Relaxed crystal structures

YMn2C2 (Fddd), relaxed in r2SCAN:
{"group": "Fddd", "origin": 2, "cell": {"a": 6.29, "b": 8.584, "c": 8.828}, "sites": [["Y", "8a", 0.125, 0.125, 0.125], ["Mn", "16g", 0.125, 0.125, 0.49], ["C", "16f", 0.125, 0.426, 0.125]]}

YMn2C2 (P-3m1), relaxed in r2SCAN:
{"group": "P-3m1", "cell": {"a": 3.473, "c": 6.021}, "sites": [["Y", "1a", 0, 0, 0], ["Mn", "2d", "1/3", "2/3", 0.6276], ["C", "2d", "1/3", "2/3", 0.2816]]}
